Relaxed structures: CaIrPtSi2

One point defect at a time was put into CaIrPtSi2: Ca vacancy; Pt-on-Ir antisite; Si interstitial. The perfect cell has 30 atoms. Its lattice was held, and the atoms relaxed.

A neutral Ca vacancy in CaIrPtSi2 (P4/nmm), 30-atom cell, relaxed in r2SCAN:
{"group": "Cmm2", "cell": {"a": 5.821, "b": 17.463, "c": 10.025}, "sites": [["Ca", "2b", 0, 0.5, 0.7495], ["Ca", "4e", 0, 0.1667, 0.7513], ["Ca", "4e", 0, 0.3334, 0.2496], ["Ir", "4c", 0.25, 0.25, 0.0004], ["Ir", "8f", 0.2494, 0.0825, 0.0013], ["Pt", "2a", 0, 0, 0.6299], ["Pt", "2b", 0, 0.5, 0.3704], ["Pt", "4e", 0, 0.1658, 0.3692], ["Pt", "4e", 0, 0.3331, 0.6294], ["Si", "2a", 0, 0, 0.8763], ["Si", "2b", 0, 0.5, 0.1265], ["Si", "4c", 0.25, 0.25, 0.4986], ["Si", "4e", 0, 0.1658, 0.1242], ["Si", "4e", 0, 0.3345, 0.8778], ["Si", "8f", 0.2484, 0.0828, 0.4979]]}

A neutral Ca vacancy in CaIrPtSi2 (P4/nmm), 30-atom cell, relaxed in PBEsol:
{"group": "Cmm2", "cell": {"a": 5.793, "b": 17.379, "c": 10.0}, "sites": [["Ca", "2b", 0, 0.5, 0.7499], ["Ca", "4e", 0, 0.1666, 0.7518], ["Ca", "4e", 0, 0.3333, 0.249], ["Ir", "4c", 0.25, 0.25, 0.0005], ["Ir", "8f", 0.2495, 0.0824, 0.001], ["Pt", "2a", 0, 0, 0.6302], ["Pt", "2b", 0, 0.5, 0.3701], ["Pt", "4e", 0, 0.1659, 0.3687], ["Pt", "4e", 0, 0.333, 0.6302], ["Si", "2a", 0, 0, 0.8749], ["Si", "2b", 0, 0.5, 0.1276], ["Si", "4c", 0.25, 0.25, 0.4985], ["Si", "4e", 0, 0.1657, 0.1253], ["Si", "4e", 0, 0.3344, 0.8766], ["Si", "8f", 0.2489, 0.0829, 0.4981]]}

A neutral Pt-on-Ir antisite in CaIrPtSi2 (P4/nmm), 30-atom cell, relaxed in r2SCAN:
{"group": "C222", "cell": {"a": 5.821, "b": 17.463, "c": 10.025}, "sites": [["Ca", "4k", 0.25, 0.25, 0.2523], ["Ca", "8l", 0.249, 0.0837, 0.7486], ["Ir", "2b", 0, 0.5, 0], ["Ir", "4g", 0, 0.1661, 0], ["Ir", "4g", 0, 0.3327, 0], ["Pt", "2a", 0, 0, 0], ["Pt", "4k", 0.25, 0.25, 0.6288], ["Pt", "8l", 0.2498, 0.4168, 0.3703], ["Si", "2c", 0, 0.5, 0.5], ["Si", "2d", 0, 0, 0.5], ["Si", "4h", 0, 0.1664, 0.5], ["Si", "4h", 0, 0.3337, 0.5], ["Si", "4k", 0.25, 0.25, 0.8738], ["Si", "8l", 0.244, 0.4146, 0.1277]]}

A neutral Pt-on-Ir antisite in CaIrPtSi2 (P4/nmm), 30-atom cell, relaxed in PBEsol:
{"group": "C222", "cell": {"a": 5.793, "b": 17.379, "c": 10.0}, "sites": [["Ca", "4k", 0.25, 0.25, 0.2517], ["Ca", "8l", 0.2492, 0.0838, 0.749], ["Ir", "2b", 0, 0.5, 0], ["Ir", "4g", 0, 0.1661, 0], ["Ir", "4g", 0, 0.3327, 0], ["Pt", "2a", 0, 0, 0], ["Pt", "4k", 0.25, 0.25, 0.6295], ["Pt", "8l", 0.2498, 0.4167, 0.3699], ["Si", "2c", 0, 0.5, 0.5], ["Si", "2d", 0, 0, 0.5], ["Si", "4h", 0, 0.1665, 0.5], ["Si", "4h", 0, 0.3336, 0.5], ["Si", "4k", 0.25, 0.25, 0.8729], ["Si", "8l", 0.2443, 0.4147, 0.1286]]}

A neutral Si interstitial in CaIrPtSi2 (P4/nmm), 30-atom cell, relaxed in r2SCAN:
31
Lattice="4.1161 4.1161 0 -4.1161 8.2322 0 0 0 10.025" pbc="T T T"
Ir 0 0.004 0.03
Ir -0.02 4.129 0.03
Ir -2.06 6.149 0.044
Ir 2.06 6.207 0.044
Ir 0.02 8.227 0.03
Si 0.019 2.066 1.271
Si 0 6.178 1.269
Si -0.019 10.29 1.271
Ca 2.05 4.094 2.476
Ca -2.05 8.263 2.476
Ca -2.058 4.12 2.553
Pt -0.044 2.025 3.706
Pt 0 6.178 3.671
Pt 0.044 10.331 3.706
Si 2.058 2.062 4.821
Si 0 0.004 5.04
Si 0.012 4.118 4.959
Si 2.003 6.106 4.977
Si -2.003 6.25 4.977
Si -0.012 8.238 4.959
Pt -2.058 4.12 6.209
Pt 2.01 4.009 6.326
Pt -2.01 8.347 6.326
Ca -0.514 2.054 7.477
Ca 0 6.178 7.489
Ca 0.514 10.302 7.477
Si 2.058 2.062 7.569
Si -2.058 4.12 8.776
Si 2.019 4.199 8.844
Si -2.019 8.157 8.844
Ir 2.058 2.062 9.931

A neutral Si interstitial in CaIrPtSi2 (P4/nmm), 30-atom cell, relaxed in PBEsol:
31
Lattice="4.0964 4.0964 0 -4.0961 8.1925 0 0 0 10.0002" pbc="T T T"
Ir 0 0.004 0.023
Ir -0.02 4.109 0.03
Ir -2.05 6.115 0.048
Ir 2.05 6.182 0.048
Ir 0.021 8.188 0.03
Si 0.022 2.054 1.274
Si 0 6.148 1.278
Si -0.022 10.243 1.274
Ca -2.048 4.1 2.54
Ca 2.037 4.075 2.467
Ca -2.036 8.222 2.467
Pt -0.049 2.012 3.688
Pt 0 6.148 3.665
Pt 0.049 10.285 3.688
Si 2.048 2.052 4.804
Si -0.001 4.093 4.945
Si 0.001 8.204 4.945
Si 0 0.004 5.033
Si 1.997 6.089 4.972
Si -1.997 6.207 4.972
Pt -2.048 4.1 6.219
Pt 1.995 4 6.305
Pt -1.994 8.296 6.305
Ca -0.504 2.04 7.468
Si 2.048 2.052 7.547
Ca 0 6.148 7.475
Ca 0.504 10.257 7.468
Si -2.048 4.1 8.738
Si 2.007 4.188 8.811
Si -2.007 8.109 8.811
Ir 2.048 2.052 9.905
